Relaxed point defects in Sc5Si3 (P63/mcm)

Each is one defect in a periodic cell, named by the atoms that it adds and removes. Nearby atoms may have rearranged, and its site needn't be the most stable one. Unless it was free, the lattice is the bulk crystal's, which may come from another functional.

One Sc vacancy (Sc29Si18), relaxed in r2SCAN:
47
Lattice="3.9444 -6.8318 5.8328 -7.8887 0 5.8328 -3.9444 -6.8318 -5.8328" pbc="T T T"
Sc -5.849 -6.832 -1.471
Sc -2.982 -5.175 -1.492
Si -1.568 -2.684 -1.515
Si -1.61 -11.003 -1.438
Sc -2.949 -8.52 -1.394
Si -8.723 -6.845 -1.447
Sc -7.843 -4.581 0
Sc 0 -4.502 0
Sc -7.889 -9.109 0.057
Sc -0.964 -11.958 1.394
Si -2.445 -9.556 1.438
Sc -1.985 -6.85 1.394
Si 0.835 -6.768 1.438
Si -2.401 -4.132 1.447
Si -6.322 -2.686 1.447
Si -6.348 -10.964 1.515
Sc -4.898 -8.494 1.492
Sc -9.917 -6.826 1.492
Si -7.053 -6.848 1.515
Sc -4.896 -5.182 1.471
Sc -0.953 -1.649 1.471
Sc 0 -9.109 2.715
Sc -3.944 -11.41 2.916
Sc -7.868 -4.543 2.916
Sc -0.021 -4.543 2.916
Sc -3.944 -2.277 2.916
Sc -7.889 -9.109 3.118
Si -1.54 -10.964 4.318
Sc -2.991 -8.494 4.341
Si -0.836 -6.848 4.318
Sc 2.028 -6.826 4.341
Sc -6.925 -11.958 4.439
Si -5.443 -9.556 4.395
Si -8.724 -6.768 4.395
Sc -5.904 -6.85 4.439
Sc -2.993 -5.182 4.362
Si -5.487 -4.132 4.386
Si -1.567 -2.686 4.386
Sc -6.936 -1.649 4.362
Sc 0 -9.109 5.776
Sc -0.046 -4.581 5.833
Sc -4.939 -8.52 7.227
Si -6.279 -11.003 7.271
Sc -2.04 -6.832 7.303
Si 0.835 -6.845 7.28
Sc -4.907 -5.175 7.325
Si -6.321 -2.684 7.348

One Si vacancy (Sc30Si17, net moment 2 μB), relaxed in r2SCAN:
47
Lattice="3.9444 -6.8318 5.8328 -7.8887 0 5.8328 -3.9444 -6.8318 -5.8328" pbc="T T T"
Sc -5.863 -6.832 -1.596
Si -1.557 -10.973 -1.451
Sc -2.993 -8.491 -1.461
Sc -2.993 -5.173 -1.461
Si -1.557 -2.69 -1.451
Si -8.7 -6.832 -1.405
Sc 0.003 -9.118 0.003
Sc 0.003 -4.546 0.003
Sc -0.951 -12.003 1.445
Sc -2.038 -6.832 1.447
Sc -0.951 -1.661 1.445
Si -6.327 -10.963 1.463
Si -2.406 -9.516 1.45
Sc -4.907 -8.508 1.452
Sc -9.9 -6.832 1.468
Si 0.839 -6.832 1.464
Sc -4.907 -5.155 1.452
Si -2.406 -4.148 1.45
Si -6.327 -2.701 1.463
Sc -3.949 -11.384 2.916
Sc -7.884 -9.144 2.936
Sc 0 -9.115 2.915
Sc -7.884 -4.52 2.936
Sc 0 -4.549 2.915
Sc -3.949 -2.28 2.916
Si -8.715 -6.832 4.335
Sc -6.929 -12.013 4.392
Si -1.559 -10.974 4.376
Si -5.507 -9.521 4.368
Sc -3 -8.483 4.36
Si -0.85 -6.832 4.361
Sc 2.021 -6.832 4.375
Sc -3 -5.18 4.36
Si -5.507 -4.143 4.368
Si -1.559 -2.69 4.376
Sc -6.929 -1.65 4.392
Sc -5.871 -6.832 4.509
Sc -3.938 -11.343 5.817
Sc -0.01 -9.097 5.829
Sc -0.01 -4.566 5.829
Sc -3.938 -2.32 5.817
Si -6.318 -10.98 7.294
Sc -4.896 -8.486 7.311
Sc -2.029 -6.832 7.292
Si 0.844 -6.832 7.291
Sc -4.896 -5.178 7.311
Si -6.318 -2.684 7.294
